Relaxed structures: I41/amd YSi2(001) on P21/c La2Si2O7(001)

6 cells of YSi2(001) on 2 of La2Si2O7(001), with [1-10] along [100]; the film is strained by +4.3% and −3.0% in the plane and −0.6% along its normal. The learned potential PET-MAD placed the film on the substrate, for up to three pairs of terminations. DFT then relaxed up to 6 Å on each side of the interface, with the rest of the substrate held and the rest of the film rigid, and the same atoms of each slab alone.

The interface (24 La, 84 O, 72 Si and 24 Y atoms), relaxed in r2SCAN+rVV10:
204
Lattice="5.4243 0 0 0 17.4915 0 0 0 48" pbc="T T F"
O 3.498 3.251 6.774
O 3.498 11.997 6.774
La 1.684 2.153 7.311
La 1.684 10.898 7.311
O 0.544 3.92 7.397
O 0.544 12.666 7.397
Si 4.408 4.219 7.716
Si 4.408 12.964 7.716
O 4.05 5.777 7.752
O 4.05 14.523 7.752
O 1.246 6.981 8.922
O 1.246 15.727 8.922
O 0.098 1.232 8.985
La 4.316 7.543 9.009
O 0.098 9.978 8.985
La 4.316 16.289 9.009
O 2.94 1.236 9.219
O 2.94 9.982 9.219
O 4.152 3.617 9.261
O 4.152 12.363 9.261
Si 4.285 2.062 9.686
Si 4.285 10.808 9.686
Si 1.471 6.635 10.465
Si 1.471 15.381 10.465
O 1.414 5.079 10.936
O 1.414 13.825 10.936
O 2.853 7.35 10.968
O 2.853 16.096 10.968
La 1.464 0.928 11.234
O 0.222 7.448 11.19
La 1.464 9.674 11.234
O 0.222 16.194 11.19
O 4.529 1.913 11.271
O 4.529 10.659 11.271
O 1.965 2.873 12.363
Si 1.575 4.435 12.427
O 1.965 11.619 12.363
Si 1.575 13.181 12.427
La 4.201 7.076 13.114
La 4.201 15.822 13.114
O 2.808 5.109 13.241
O 2.808 13.854 13.241
O 0.219 4.668 13.307
O 0.219 13.414 13.307
O 2.728 0.295 13.404
O 2.728 9.041 13.404
O 0.138 0.736 13.47
O 0.138 9.482 13.47
La 4.169 2.703 13.597
La 4.169 11.449 13.597
Si 1.371 0.062 14.284
O 0.981 7.246 14.348
Si 1.371 8.808 14.284
O 0.981 15.992 14.348
O 3.78 6.428 15.413
O 3.78 15.173 15.413
La 1.494 5.317 15.468
La 1.494 14.063 15.468
O 2.77 3.097 15.604
O 2.77 11.843 15.604
O 1.542 0.685 15.778
O 1.542 9.431 15.778
O 0.181 3.019 15.86
O 0.181 11.764 15.86
Si 1.545 2.225 16.284
Si 1.545 10.971 16.284
Si 4.066 6.52 16.995
Si 4.066 15.266 16.995
O 0.006 5.727 17.419
O 0.006 14.473 17.419
O 4.07 8.061 17.502
O 4.07 16.806 17.502
O 2.841 5.648 17.676
O 2.841 14.394 17.676
La 4.117 3.428 17.811
La 4.117 12.174 17.811
O 1.832 2.318 17.867
O 1.832 11.064 17.867
O 4.63 1.5 18.931
O 4.63 10.246 18.931
Si 4.24 8.684 18.995
Si 4.24 17.43 18.995
La 1.442 6.043 19.682
La 1.442 14.788 19.682
O 0.049 8.01 19.809
O 0.049 16.756 19.809
O 2.884 8.451 19.875
O 2.884 17.197 19.875
O 2.803 3.637 20.038
O 5.393 4.078 19.972
O 2.803 12.383 20.038
O 5.393 12.824 19.972
La 1.41 1.67 20.166
La 1.41 10.415 20.166
Si 4.038 4.295 20.869
O 3.668 5.863 20.946
Si 4.038 13.038 20.872
O 3.664 14.606 20.948
O 1.065 6.729 22.015
La 4.162 7.838 22.01
O 1.049 15.458 22.01
La 4.157 16.582 22.009
O 5.396 1.305 22.102
O 5.375 10.043 22.116
O 2.731 10.144 22.312
O 2.768 1.38 22.357
O 4.19 3.667 22.371
O 4.177 12.405 22.375
Si 4.155 2.106 22.846
Si 4.116 10.84 22.84
Si 1.342 6.718 23.595
Si 1.297 15.444 23.595
O 2.66 7.603 24.006
O 2.704 16.148 24.024
O 1.522 5.235 24.209
O 0.1 7.569 24.248
O 1.076 13.977 24.243
O 0.138 16.448 24.205
La 1.292 9.922 24.343
La 1.312 1.2 24.361
O 4.394 1.8 24.396
O 4.295 10.482 24.387
O 1.591 2.998 25.553
O 1.364 11.718 25.56
Si 1.445 4.563 25.714
Si 1.244 13.285 25.733
La 3.977 6.936 25.976
La 4.161 15.626 25.963
O 5.412 5.05 26.318
O 2.642 13.894 26.347
O 2.548 5.288 26.659
O 0.079 13.909 26.672
Si 5.319 5.132 28.128
Si 2.736 13.952 28.161
Si 2.714 2.265 28.305
Si 2.539 8.336 28.282
Si 5.359 10.992 28.328
Si 0.103 17.087 28.282
Y 2.619 5.239 29.048
Y 0.017 13.95 29.086
Y 5.418 2.397 29.462
Y 5.311 8.148 29.506
Y 2.659 11.144 29.473
Y 2.756 16.877 29.503
Si 5.359 5.269 30.541
Si 2.701 2.354 30.594
Si 2.617 8.162 30.575
Si 5.369 11.104 30.609
Si 2.713 14.011 30.561
Si 0.021 16.882 30.568
Si 1.336 0.894 31.806
Si 4.022 3.852 31.808
Si 1.315 6.655 31.795
Si 3.998 9.622 31.804
Si 1.309 12.607 31.784
Si 4.083 15.423 31.793
Y 4.042 0.88 32.996
Y 1.312 3.809 32.995
Y 4.025 6.713 32.989
Y 1.3 9.628 32.986
Y 4.03 12.553 33.005
Y 1.343 15.463 32.98
Si 1.318 0.885 34.119
Si 4.03 3.8 34.119
Si 1.318 6.715 34.119
Si 4.03 9.631 34.119
Si 1.318 12.546 34.119
Si 4.03 15.461 34.119
Si 5.388 2.342 35.353
Si 2.676 5.258 35.353
Si 5.388 8.173 35.353
Si 2.676 11.088 35.353
Si 5.388 14.004 35.353
Si 2.676 16.919 35.353
Y 2.675 2.346 36.475
Y 5.387 5.261 36.475
Y 2.675 8.177 36.475
Y 5.387 11.092 36.475
Y 2.675 14.007 36.475
Y 5.387 16.922 36.475
Si 5.388 2.351 37.663
Si 2.675 5.266 37.663
Si 5.388 8.181 37.663
Si 2.675 11.097 37.663
Si 5.388 14.012 37.663
Si 2.675 16.927 37.663
Si 4.038 0.886 38.897
Si 1.326 3.801 38.897
Si 4.038 6.717 38.897
Si 1.326 9.632 38.897
Si 4.038 12.547 38.897
Si 1.326 15.462 38.897
Y 1.321 0.886 40.088
Y 4.033 3.801 40.088
Y 1.321 6.716 40.088
Y 4.033 9.632 40.088
Y 1.321 12.547 40.088
Y 4.033 15.462 40.088
Si 4.031 0.883 41.184
Si 1.319 3.799 41.184
Si 4.031 6.714 41.184
Si 1.319 9.629 41.184
Si 4.031 12.545 41.184
Si 1.319 15.46 41.184

The strained slab of I41/amd YSi2(001) alone (48 Si and 24 Y atoms), relaxed in r2SCAN+rVV10:
72
Lattice="5.4243 0 0 0 17.4915 0 0 0 25.92" pbc="T T F"
Si 2.693 2.371 6.55
Si 5.405 5.287 6.55
Si 2.693 8.202 6.55
Si 5.405 11.117 6.55
Si 2.693 14.033 6.55
Si 5.405 16.948 6.55
Y 5.405 2.374 7.674
Y 2.693 5.289 7.674
Y 5.405 8.204 7.674
Y 2.693 11.119 7.674
Y 5.405 14.035 7.674
Y 2.693 16.95 7.674
Si 2.692 2.376 8.827
Si 5.404 5.291 8.827
Si 2.692 8.206 8.827
Si 5.404 11.121 8.827
Si 2.692 14.037 8.827
Si 5.404 16.952 8.827
Si 1.339 0.915 10.041
Si 4.051 3.83 10.041
Si 1.339 6.745 10.041
Si 4.051 9.661 10.041
Si 1.339 12.576 10.041
Si 4.051 15.491 10.041
Y 4.051 0.915 11.23
Y 1.339 3.83 11.23
Y 4.051 6.745 11.23
Y 1.339 9.66 11.23
Y 4.051 12.576 11.23
Y 1.339 15.491 11.23
Si 1.339 0.915 12.339
Si 4.051 3.831 12.339
Si 1.339 6.746 12.339
Si 4.051 9.661 12.339
Si 1.339 12.576 12.339
Si 4.051 15.492 12.339
Si 5.409 2.373 13.573
Si 2.696 5.288 13.573
Si 5.409 8.203 13.573
Si 2.696 11.119 13.573
Si 5.409 14.034 13.573
Si 2.696 16.949 13.573
Y 2.696 2.377 14.694
Y 5.408 5.292 14.694
Y 2.696 8.207 14.694
Y 5.408 11.122 14.694
Y 2.696 14.038 14.694
Y 5.408 16.953 14.694
Si 5.408 2.381 15.883
Si 2.696 5.296 15.883
Si 5.408 8.212 15.883
Si 2.696 11.127 15.883
Si 5.408 14.042 15.883
Si 2.696 16.957 15.883
Si 4.059 0.917 17.117
Si 1.347 3.832 17.117
Si 4.059 6.747 17.117
Si 1.347 9.662 17.117
Si 4.059 12.578 17.117
Si 1.347 15.493 17.117
Y 1.342 0.916 18.308
Y 4.054 3.832 18.308
Y 1.342 6.747 18.308
Y 4.054 9.662 18.308
Y 1.342 12.577 18.308
Y 4.054 15.493 18.308
Si 4.052 0.914 19.404
Si 1.34 3.829 19.404
Si 4.052 6.745 19.404
Si 1.34 9.66 19.404
Si 4.052 12.575 19.404
Si 1.34 15.49 19.404

The interface (24 La, 84 O, 72 Si and 24 Y atoms), relaxed in r2SCAN+rVV10:
204
Lattice="5.4243 0 0 0 17.4915 0 0 0 50.4" pbc="T T F"
O 5.419 4.089 7.648
O 5.419 12.835 7.648
O 2.74 3.845 7.817
O 2.74 12.591 7.817
La 1.495 5.597 7.898
La 1.495 14.343 7.898
Si 4.106 4.247 8.546
Si 4.106 12.992 8.546
O 3.914 5.895 8.783
O 3.914 14.64 8.783
O 1.218 6.728 9.945
O 1.218 15.474 9.945
O 4.29 3.49 9.979
O 4.29 12.236 9.979
O 0.071 1.001 10.234
La 4.183 7.782 10.18
O 0.071 9.747 10.234
La 4.183 16.528 10.18
O 3.008 1.152 10.568
O 3.008 9.898 10.568
Si 4.346 2.062 10.752
Si 4.346 10.808 10.752
Si 1.401 6.577 11.551
Si 1.401 15.323 11.551
O 1.389 5.036 12.024
O 2.753 7.328 12.042
O 1.389 13.782 12.024
O 2.753 16.073 12.042
O 0.139 7.409 12.186
O 0.139 16.154 12.186
La 1.412 0.993 12.294
O 4.686 2.287 12.328
La 1.412 9.739 12.294
O 4.686 11.032 12.328
O 1.965 2.873 13.465
Si 1.575 4.435 13.529
O 1.965 11.619 13.465
Si 1.575 13.181 13.529
La 4.201 7.076 14.216
La 4.201 15.822 14.216
O 2.808 5.109 14.343
O 2.808 13.854 14.343
O 0.219 4.668 14.409
O 0.219 13.414 14.409
O 2.728 0.295 14.506
O 2.728 9.041 14.506
O 0.138 0.736 14.572
O 0.138 9.482 14.572
La 4.169 2.703 14.699
La 4.169 11.449 14.699
Si 1.371 0.062 15.386
Si 1.371 8.808 15.386
O 0.981 7.246 15.45
O 0.981 15.992 15.45
O 3.78 6.428 16.515
O 3.78 15.173 16.515
La 1.494 5.317 16.57
La 1.494 14.063 16.57
O 2.77 3.097 16.706
O 2.77 11.843 16.706
O 1.542 0.685 16.88
O 1.542 9.431 16.88
O 0.181 3.019 16.962
O 0.181 11.764 16.962
Si 1.545 2.225 17.386
Si 1.545 10.971 17.386
Si 4.066 6.52 18.098
Si 4.066 15.266 18.098
O 0.006 5.727 18.522
O 0.006 14.473 18.522
O 4.07 8.061 18.604
O 4.07 16.806 18.604
O 2.841 5.648 18.778
O 2.841 14.394 18.778
La 4.117 3.428 18.913
La 4.117 12.174 18.913
O 1.832 2.318 18.969
O 1.832 11.064 18.969
O 4.63 1.5 20.034
O 4.63 10.246 20.034
Si 4.24 8.684 20.097
Si 4.24 17.43 20.097
La 1.442 6.043 20.784
La 1.442 14.788 20.784
O 0.049 8.01 20.911
O 0.049 16.756 20.911
O 2.884 8.451 20.978
O 2.884 17.197 20.978
O 2.803 3.637 21.141
O 5.393 4.078 21.074
O 2.803 12.383 21.141
O 5.393 12.824 21.074
La 1.41 1.67 21.268
La 1.41 10.415 21.268
Si 4.035 13.075 21.947
Si 4.036 4.323 21.95
O 3.635 5.877 21.995
O 3.635 14.629 21.98
O 0.941 6.526 23.119
La 4.189 7.785 23.15
O 0.931 15.19 23.163
La 4.202 16.522 23.161
O 5.415 1.339 23.326
O 5.418 10.113 23.338
O 2.776 1.451 23.427
O 2.778 10.194 23.401
O 4.203 3.724 23.471
O 4.187 12.485 23.474
Si 4.138 2.174 23.93
Si 4.126 10.931 23.92
Si 1.28 6.768 24.683
Si 1.292 15.488 24.713
O 2.599 7.694 24.895
O 2.597 16.443 24.878
O 0.11 7.779 25.222
O 0.11 16.486 25.245
La 1.37 0.989 25.348
La 1.393 9.746 25.335
O 1.405 5.346 25.447
O 4.244 1.979 25.543
O 4.172 10.731 25.537
O 1.493 14.115 25.56
O 1.528 3.027 26.677
O 1.44 11.76 26.723
Si 1.202 4.63 26.877
Si 1.412 13.38 26.991
O 5.198 4.877 27.532
La 3.863 3.136 27.557
La 4.032 11.846 27.577
O 5.42 13.772 27.712
O 2.405 5.125 27.889
O 2.629 13.678 28.01
Si 5.301 13.983 29.529
Si 2.525 5.279 29.62
Si 2.567 17.013 29.749
Si 5.207 8.162 29.801
Si 5.412 2.23 29.973
Si 2.42 10.895 29.966
Y 2.594 13.974 30.359
Y 5.232 5.208 30.869
Y 5.28 16.807 30.926
Y 2.495 8.062 30.998
Y 5.205 11.07 31.133
Y 2.612 2.309 31.153
Si 5.285 13.958 31.993
Si 2.569 16.79 32.04
Si 2.536 5.21 32.06
Si 5.213 8.123 32.104
Si 5.296 2.255 32.236
Si 2.519 11.104 32.224
Si 3.89 0.755 33.347
Si 3.882 6.632 33.332
Si 3.885 12.637 33.331
Si 1.205 15.355 33.296
Si 1.197 3.815 33.359
Si 1.174 9.553 33.355
Y 1.197 0.818 34.536
Y 1.183 6.674 34.526
Y 3.893 9.587 34.547
Y 1.171 12.531 34.538
Y 3.904 15.424 34.516
Y 3.9 3.763 34.551
Si 3.896 0.852 35.659
Si 1.184 3.767 35.659
Si 3.896 6.682 35.659
Si 1.184 9.597 35.659
Si 3.896 12.513 35.659
Si 1.184 15.428 35.659
Si 2.542 2.309 36.893
Si 5.254 5.224 36.893
Si 2.542 8.14 36.893
Si 5.254 11.055 36.893
Si 2.542 13.97 36.893
Si 5.254 16.885 36.893
Y 5.253 2.313 38.014
Y 2.541 5.228 38.014
Y 5.253 8.143 38.014
Y 2.541 11.059 38.014
Y 5.253 13.974 38.014
Y 2.541 16.889 38.014
Si 2.542 2.317 39.203
Si 5.254 5.233 39.203
Si 2.542 8.148 39.203
Si 5.254 11.063 39.203
Si 2.542 13.978 39.203
Si 5.254 16.894 39.203
Si 1.192 0.853 40.437
Si 3.904 3.768 40.437
Si 1.192 6.683 40.437
Si 3.904 9.599 40.437
Si 1.192 12.514 40.437
Si 3.904 15.429 40.437
Y 3.9 0.852 41.628
Y 1.187 3.768 41.628
Y 3.9 6.683 41.628
Y 1.187 9.598 41.628
Y 3.9 12.513 41.628
Y 1.187 15.429 41.628
Si 1.185 0.85 42.724
Si 3.897 3.765 42.724
Si 1.185 6.681 42.724
Si 3.897 9.596 42.724
Si 1.185 12.511 42.724
Si 3.897 15.427 42.724
